Relaxed point defects in HfZr3N2 (P-3m1)

Each is one defect in a periodic cell, named by the atoms that it adds and removes. Nearby atoms may have rearranged, and its site needn't be the most stable one. Unless it was free, the lattice is the bulk crystal's, which may come from another functional.

One interstitial He atom (HeHf8N16Zr24, net moment 2.6 μB), relaxed in r2SCAN with the lattice free:
49
Lattice="-6.5574 11.339 -0.0119 -9.8381 17.0018 5.2265 -9.8447 39.6705 10.442" pbc="T T T"
He -4.971 10.423 2.042
Zr -4.951 16.081 3.939
Zr -8.255 16.074 3.991
Zr -9.898 18.906 3.973
Hf -6.597 18.907 4.016
Zr -8.241 21.744 3.951
Zr -13.166 24.558 3.964
Hf -9.882 24.572 4.017
Zr -11.532 21.748 4.072
N -8.248 19.894 5.243
N -6.603 22.7 5.235
N -11.489 25.505 5.232
N -8.234 25.52 5.231
N -9.884 28.354 5.228
N -11.527 31.194 5.228
N -9.876 22.692 5.265
N -13.188 28.335 5.27
Hf -13.038 26.406 6.418
Zr -8.226 23.64 6.524
Zr -9.858 26.478 6.515
Zr -11.532 29.291 6.525
Zr -14.806 29.438 6.493
Hf -16.435 32.154 6.487
Zr -13.148 32.161 6.508
Zr -11.51 23.629 6.567
Zr -13.165 35.906 9.194
Zr -14.806 38.752 9.174
Zr -11.533 38.758 9.2
Zr -16.432 41.582 9.179
Zr -18.075 44.416 9.168
Zr -14.796 44.419 9.201
Hf -9.882 35.901 9.276
Hf -13.157 41.586 9.273
N -13.172 39.696 10.479
N -14.795 42.529 10.477
N -11.527 42.535 10.507
N -16.442 45.358 10.475
N -13.157 45.357 10.506
N -18.117 48.175 10.465
N -14.799 48.229 10.508
N -16.42 51.016 10.501
Hf -16.443 43.473 11.685
Hf -19.743 49.146 11.68
Zr -16.565 49.086 11.723
Zr -18.094 46.287 11.752
Zr -14.802 46.321 11.781
Zr -21.366 51.973 11.752
Zr -18.073 51.967 11.774
Zr -19.728 54.814 11.786
